Relaxed structures: Fm-3m ThN(100) on Fm-3m Co2MnSn(100)

5 cells of ThN(100) on 4 of Co2MnSn(100), with [031] along [011]; the film is strained by +2.9% and +2.9% in the plane and −1.7% along its normal. The learned potential PET-MAD placed the film on the substrate, for up to three pairs of terminations. DFT then relaxed up to 6 Å on each side of the interface, with the rest of the substrate held and the rest of the film rigid, and the same atoms of each slab alone.

The strained slab of Fm-3m ThN(100) alone (25 N and 25 Th atoms), relaxed in r2SCAN+rVV10:
50
Lattice="8.394 0 0 0 8.394 0 0 0 23.04" pbc="T T F"
N 4.226 4.193 6.394
N 6.014 0.893 6.545
Th 3.34 1.727 6.523
N 0.962 2.393 6.539
Th 6.66 3.362 6.534
Th 1.753 5.055 6.537
N 7.468 6 6.516
Th 5.073 6.645 6.534
N 2.391 7.505 6.536
Th 0 8.385 6.488
N 0.006 0.001 8.843
N 3.35 1.653 8.887
N 6.747 3.336 8.902
N 1.668 5.045 8.912
N 5.059 6.745 8.908
Th 5.867 0.845 9.031
Th 0.851 2.535 9.03
Th 4.205 4.195 9.022
Th 7.562 5.851 9.031
Th 2.543 7.538 9.033
N 5.885 0.834 11.522
Th 3.367 1.674 11.522
N 0.849 2.513 11.522
Th 6.725 3.353 11.522
N 4.206 4.192 11.522
Th 1.688 5.031 11.522
N 7.564 5.871 11.522
Th 5.046 6.71 11.522
N 2.528 7.55 11.522
Th 0.009 8.389 11.522
Th 5.887 0.828 13.982
Th 0.851 2.507 13.982
Th 4.208 4.186 13.982
Th 7.566 5.864 13.982
Th 2.53 7.543 13.982
N 0.017 0.002 14.125
N 3.374 1.681 14.125
N 6.732 3.36 14.125
N 1.696 5.039 14.125
N 5.053 6.718 14.125
N 5.918 0.97 16.389
Th 3.37 1.639 16.45
N 0.881 2.649 16.389
Th 6.728 3.318 16.45
N 4.239 4.328 16.389
Th 1.691 4.997 16.45
N 7.596 6.007 16.389
Th 5.049 6.676 16.45
N 2.56 7.686 16.389
Th 0.012 8.354 16.45
